Trigonal Ba2Sr7 from first principles

The starting structure is a guess, made by putting other elements into another crystal's structure, and relaxing or resizing it with learned potentials.

Our DFT code relaxed the cell in r2SCAN, with our DFT code's soft PAW datasets, plane waves to 500 eV, Gaussian smearing of 0.1 eV. That geometry also served for the hybrid HSE06 (our DFT code). A copy was also relaxed with PBEsol (our DFT code).

Computing times, on virtual CPUs of a shared AMD EPYC server
Method | k-points | One run
r2SCAN (our DFT code) | 6×6×3 | 71 s on 1 CPU
r2SCAN (VASP) | 6×6×3 | not given
PBEsol (our DFT code) | 6×6×3 | 38 s on 1 CPU
r2SCAN+D3(BJ)+SOC (our DFT code) | 6×6×3 | 75 s on 2 CPUs
TASK (VASP) | 6×6×3 | not given
HSE06 (our DFT code) | 6×6×3 | 95 s on 8 CPUs
HISS (our DFT code) | 6×6×3 | 58 s on 8 CPUs
One run is the wall time to compute the 9-atom cell from scratch, at fixed geometry with those k-points, plus any analysis of its bands, orbitals and charges, which differs between methods.

HSE06 tends to make a metal's bands too wide and its moments too large, so a GGA is often nearer to measurement. The density of states is a broadened average over interpolated bands, and can be 20% or more from the value at the Fermi level itself.

The crystal is trigonal (P-3m1). Its primitive cell in JSON:
{"lattice_angstrom": [[3.4437, -5.9646, 0.0], [3.4437, 5.9646, 0.0], [0.0, 0.0, 12.6081]], "species": ["Sr", "Sr", "Sr", "Sr", "Sr", "Sr", "Sr", "Ba", "Ba"], "fractional": [[0.0, 0.0, 0.0], [0.0, 0.0, 0.3349], [0.0, 0.0, 0.6651], [0.6667, 0.3333, 0.5562], [0.3333, 0.6667, 0.4438], [0.6667, 0.3333, 0.8873], [0.3333, 0.6667, 0.1127], [0.6667, 0.3333, 0.2203], [0.3333, 0.6667, 0.7797]]}

Property | Method and value
Formation energy (eV/atom) | r2SCAN gives 0.008, PBEsol gives 0.003
Volume per atom (Å³) | r2SCAN gives 57.55, PBEsol gives 52.66
Bulk modulus (GPa) | PBEsol gives 12
Density of states at E_F (states/eV per atom) | r2SCAN gives 1.41, HSE06 gives 1.28, PBEsol gives 1.27
Shear modulus (GPa) | PBEsol gives 7
Debye temperature from elasticity (K) | PBEsol gives 129

It has no band gap in r2SCAN. It has none in HSE06 or HISS either.

At 0 K, PBEsol finds no imaginary vibration at the zone centre.